Relaxed structures: Fm-3m CdO(100) on P3121 GaPO4(10-12)

6 cells of CdO(100) on 1 of GaPO4(10-12), with [001] along [1-210]; the film is strained by +2.9% and −1.8% in the plane and −0.1% along its normal. The learned potential PET-MAD placed the film on the substrate, for up to three pairs of terminations. DFT then relaxed up to 6 Å on each side of the interface, with the rest of the substrate held and the rest of the film rigid, and the same atoms of each slab alone.

The interface (60 Cd, 18 Ga, 132 O and 18 P atoms), relaxed in r2SCAN+rVV10:
228
Lattice="4.8423 0 0 0 13.858 0 0 0 56" pbc="T T F"
O 4.545 3.395 6.619
O 3.987 0.604 7.745
O 1.042 12.638 7.729
P 3.883 3.861 7.834
O 4.039 5.474 7.942
O 2.362 3.64 8.019
O 3.94 10.271 8.283
P 0.245 13.81 8.435
Ga 0.553 11.266 8.779
Ga 1.339 2.66 9.123
O 1.285 0.82 9.164
O 4.514 3.381 9.196
Ga 3.363 6.279 9.321
O 3.338 8.084 9.31
P 3.199 9.589 9.435
O 1.724 10.024 9.455
O 4.498 12.77 9.659
O 1.719 5.833 9.962
O 3.863 10.054 10.761
O 1.839 2.99 10.894
O 4.416 5.927 11.188
P 1.1 6.368 11.242
O 1.146 7.889 11.244
Ga 3.556 13.248 11.177
O 3.6 1.192 11.266
O 1.867 12.585 11.445
P 2.663 2.225 11.909
Ga 0.152 9.248 11.956
O 1.787 5.778 12.474
O 3.561 3.264 12.631
Ga 3.517 5.095 12.649
O 1.246 10.503 12.641
O 4.468 12.459 12.573
P 1.093 12.027 12.654
O 1.773 1.484 12.93
O 4.077 8.337 13.227
O 1.656 12.543 13.981
O 4.194 5.538 14.278
Ga 1.096 1.927 14.559
O 1.139 3.758 14.578
O 2.047 8.421 14.636
P 3.514 8.853 14.554
O 3.668 10.377 14.567
O 4.245 1.305 14.786
P 0.236 4.78 15.273
Ga 2.65 11.709 15.273
O 4.245 8.256 15.761
O 2.047 1.139 15.911
P 3.514 0.708 15.992
O 1.139 5.802 15.969
Ga 1.096 7.633 15.988
O 3.668 13.041 15.98
O 4.194 4.022 16.268
O 1.656 10.875 16.566
O 4.077 1.223 17.319
O 1.773 8.076 17.617
Ga 3.517 4.465 17.897
O 3.561 6.296 17.916
P 1.093 11.391 17.893
O 1.246 12.915 17.905
O 4.468 10.96 17.974
O 1.823 3.843 18.124
Ga 0.229 0.389 18.612
P 2.657 7.318 18.612
O 1.823 10.794 19.099
O 4.468 3.677 19.249
O 1.246 1.721 19.318
P 1.093 3.246 19.331
O 3.561 8.34 19.307
Ga 3.517 10.171 19.326
O 1.773 6.56 19.607
O 4.077 13.413 19.904
O 1.656 3.761 20.658
O 4.194 10.614 20.955
P 3.514 0.071 21.231
O 3.668 1.595 21.244
Ga 1.096 7.004 21.236
O 1.139 8.834 21.255
O 2.036 13.518 21.271
O 4.292 6.363 21.63
Ga 2.583 2.875 21.953
P 0.247 9.867 21.959
O 4.231 13.325 22.439
O 3.64 4.168 22.648
O 2.044 6.139 22.584
O 1.172 10.912 22.61
Ga 1.093 12.722 22.614
P 3.499 5.698 22.763
O 4.203 9.16 22.962
O 1.428 2.012 23.139
O 1.862 8.566 24.075
O 3.982 6.073 24.189
O 1.811 13.282 24.179
P 0.841 2.558 24.439
O 1.166 4.048 24.459
O 4.178 2.24 24.573
Ga 3.403 9.562 24.573
O 3.412 11.396 24.693
P 2.425 12.409 25.292
Ga 0.348 5.384 25.42
P 1.297 8.359 25.482
O 1.467 1.878 25.7
O 4.707 8.831 25.681
Ga 3.251 1.444 25.94
O 1.357 6.856 25.896
O 3.33 13.472 26.082
O 1.375 11.823 26.167
O 2.283 9.165 26.335
O 0.358 4.639 27.115
O 3.411 2.052 27.684
Cd 0.858 1.768 28.118
Cd 3.255 4.31 28.113
Cd 0.907 10.995 28.141
Cd 0.821 6.587 28.277
Cd 3.301 8.778 28.271
O 3.143 6.453 28.421
Cd 3.324 13.206 28.355
O 0.726 8.765 28.549
O 3.386 11.04 28.482
O 0.901 13.494 28.451
O 0.87 2.027 30.392
O 3.269 4.078 30.449
Cd 3.285 1.883 30.606
O 0.818 6.35 30.641
Cd 3.256 6.487 30.64
Cd 0.877 13.401 30.642
O 3.3 13.559 30.64
Cd 0.851 4.19 30.652
O 3.239 8.746 30.719
Cd 0.847 8.82 30.697
O 0.895 11.143 30.698
Cd 3.301 11.057 30.669
Cd 0.857 1.868 32.967
O 3.278 1.868 32.967
O 0.857 4.178 32.967
Cd 3.278 4.178 32.967
Cd 0.857 6.487 32.967
O 3.278 6.487 32.967
O 0.857 8.797 32.967
Cd 3.278 8.797 32.967
Cd 0.857 11.107 32.967
O 3.278 11.107 32.967
O 0.857 13.416 32.967
Cd 3.278 13.416 32.967
O 0.857 1.868 35.317
Cd 3.278 1.868 35.317
Cd 0.857 4.178 35.317
O 3.278 4.178 35.317
O 0.857 6.487 35.317
Cd 3.278 6.487 35.317
Cd 0.857 8.797 35.317
O 3.278 8.797 35.317
O 0.857 11.107 35.317
Cd 3.278 11.107 35.317
Cd 0.857 13.416 35.317
O 3.278 13.416 35.317
Cd 0.857 1.868 37.666
O 3.278 1.868 37.666
O 0.857 4.178 37.666
Cd 3.278 4.178 37.666
Cd 0.857 6.487 37.666
O 3.278 6.487 37.666
O 0.857 8.797 37.666
Cd 3.278 8.797 37.666
Cd 0.857 11.107 37.666
O 3.278 11.107 37.666
O 0.857 13.416 37.666
Cd 3.278 13.416 37.666
O 0.857 1.868 40.016
Cd 3.278 1.868 40.016
Cd 0.857 4.178 40.016
O 3.278 4.178 40.016
O 0.857 6.487 40.016
Cd 3.278 6.487 40.016
Cd 0.857 8.797 40.016
O 3.278 8.797 40.016
O 0.857 11.107 40.016
Cd 3.278 11.107 40.016
Cd 0.857 13.416 40.016
O 3.278 13.416 40.016
Cd 0.857 1.868 42.366
O 3.278 1.868 42.366
O 0.857 4.178 42.366
Cd 3.278 4.178 42.366
Cd 0.857 6.487 42.366
O 3.278 6.487 42.366
O 0.857 8.797 42.366
Cd 3.278 8.797 42.366
Cd 0.857 11.107 42.366
O 3.278 11.107 42.366
O 0.857 13.416 42.366
Cd 3.278 13.416 42.366
O 0.857 1.868 44.716
Cd 3.278 1.868 44.716
Cd 0.857 4.178 44.716
O 3.278 4.178 44.716
O 0.857 6.487 44.716
Cd 3.278 6.487 44.716
Cd 0.857 8.797 44.716
O 3.278 8.797 44.716
O 0.857 11.107 44.716
Cd 3.278 11.107 44.716
Cd 0.857 13.416 44.716
O 3.278 13.416 44.716
Cd 0.858 1.867 47.045
O 3.277 1.868 47.036
O 0.856 4.178 47.036
Cd 3.279 4.176 47.045
Cd 0.858 6.486 47.045
O 3.277 6.487 47.036
O 0.856 8.797 47.036
Cd 3.279 8.796 47.045
Cd 0.858 11.105 47.045
O 3.277 11.107 47.036
O 0.856 13.416 47.036
Cd 3.279 13.415 47.045
O 0.856 1.867 49.367
Cd 3.282 1.867 49.36
Cd 0.86 4.177 49.36
O 3.277 4.177 49.367
O 0.856 6.487 49.367
Cd 3.282 6.486 49.36
Cd 0.86 8.796 49.36
O 3.277 8.796 49.367
O 0.856 11.106 49.367
Cd 3.282 11.106 49.36
Cd 0.86 13.415 49.36
O 3.277 13.416 49.367

The strained slab of Fm-3m CdO(100) alone (60 Cd and 60 O atoms), relaxed in r2SCAN+rVV10:
120
Lattice="4.8423 0 0 0 13.858 0 0 0 34.56" pbc="T T F"
O 3.274 1.871 6.746
O 0.852 4.18 6.746
O 3.274 6.49 6.746
O 0.853 8.799 6.746
O 3.274 11.109 6.746
O 0.853 13.419 6.746
Cd 0.854 1.87 6.764
Cd 3.275 4.18 6.764
Cd 0.854 6.49 6.764
Cd 3.275 8.799 6.764
Cd 0.854 11.109 6.764
Cd 3.275 13.419 6.764
O 0.853 1.87 9.08
Cd 3.274 1.87 9.077
Cd 0.853 4.18 9.077
O 3.274 4.18 9.08
O 0.853 6.49 9.08
Cd 3.274 6.49 9.077
Cd 0.853 8.799 9.077
O 3.274 8.799 9.08
O 0.853 11.109 9.08
Cd 3.274 11.109 9.077
Cd 0.853 13.419 9.077
O 3.274 13.419 9.08
Cd 0.853 1.871 11.406
O 3.274 1.871 11.406
O 0.853 4.18 11.406
Cd 3.274 4.18 11.406
Cd 0.853 6.49 11.406
O 3.274 6.49 11.406
O 0.853 8.8 11.406
Cd 3.274 8.8 11.406
Cd 0.853 11.109 11.406
O 3.274 11.109 11.406
O 0.853 13.419 11.406
Cd 3.274 13.419 11.406
O 0.853 1.871 13.755
Cd 3.274 1.871 13.755
Cd 0.853 4.18 13.755
O 3.274 4.18 13.755
O 0.853 6.49 13.755
Cd 3.274 6.49 13.755
Cd 0.853 8.8 13.755
O 3.274 8.8 13.755
O 0.853 11.109 13.755
Cd 3.274 11.109 13.755
Cd 0.853 13.419 13.755
O 3.274 13.419 13.755
Cd 0.853 1.871 16.105
O 3.274 1.871 16.105
O 0.853 4.18 16.105
Cd 3.274 4.18 16.105
Cd 0.853 6.49 16.105
O 3.274 6.49 16.105
O 0.853 8.8 16.105
Cd 3.274 8.8 16.105
Cd 0.853 11.109 16.105
O 3.274 11.109 16.105
O 0.853 13.419 16.105
Cd 3.274 13.419 16.105
O 0.853 1.871 18.455
Cd 3.274 1.871 18.455
Cd 0.853 4.18 18.455
O 3.274 4.18 18.455
O 0.853 6.49 18.455
Cd 3.274 6.49 18.455
Cd 0.853 8.8 18.455
O 3.274 8.8 18.455
O 0.853 11.109 18.455
Cd 3.274 11.109 18.455
Cd 0.853 13.419 18.455
O 3.274 13.419 18.455
Cd 0.853 1.871 20.805
O 3.274 1.871 20.805
O 0.853 4.18 20.805
Cd 3.274 4.18 20.805
Cd 0.853 6.49 20.805
O 3.274 6.49 20.805
O 0.853 8.8 20.805
Cd 3.274 8.8 20.805
Cd 0.853 11.109 20.805
O 3.274 11.109 20.805
O 0.853 13.419 20.805
Cd 3.274 13.419 20.805
O 0.853 1.871 23.154
Cd 3.274 1.871 23.154
Cd 0.853 4.18 23.154
O 3.274 4.18 23.154
O 0.853 6.49 23.154
Cd 3.274 6.49 23.154
Cd 0.853 8.8 23.154
O 3.274 8.8 23.154
O 0.853 11.109 23.154
Cd 3.274 11.109 23.154
Cd 0.853 13.419 23.154
O 3.274 13.419 23.154
Cd 0.854 1.869 25.483
O 3.273 1.871 25.475
O 0.852 4.18 25.475
Cd 3.275 4.179 25.483
Cd 0.854 6.488 25.483
O 3.273 6.49 25.475
O 0.852 8.8 25.475
Cd 3.275 8.798 25.483
Cd 0.854 11.108 25.483
O 3.273 11.109 25.475
O 0.852 13.419 25.475
Cd 3.275 13.418 25.483
O 0.852 1.87 27.806
Cd 3.278 1.87 27.799
Cd 0.856 4.179 27.799
O 3.273 4.179 27.806
O 0.852 6.489 27.806
Cd 3.278 6.489 27.799
Cd 0.856 8.799 27.799
O 3.273 8.799 27.806
O 0.852 11.108 27.806
Cd 3.278 11.108 27.799
Cd 0.856 13.418 27.799
O 3.273 13.418 27.806
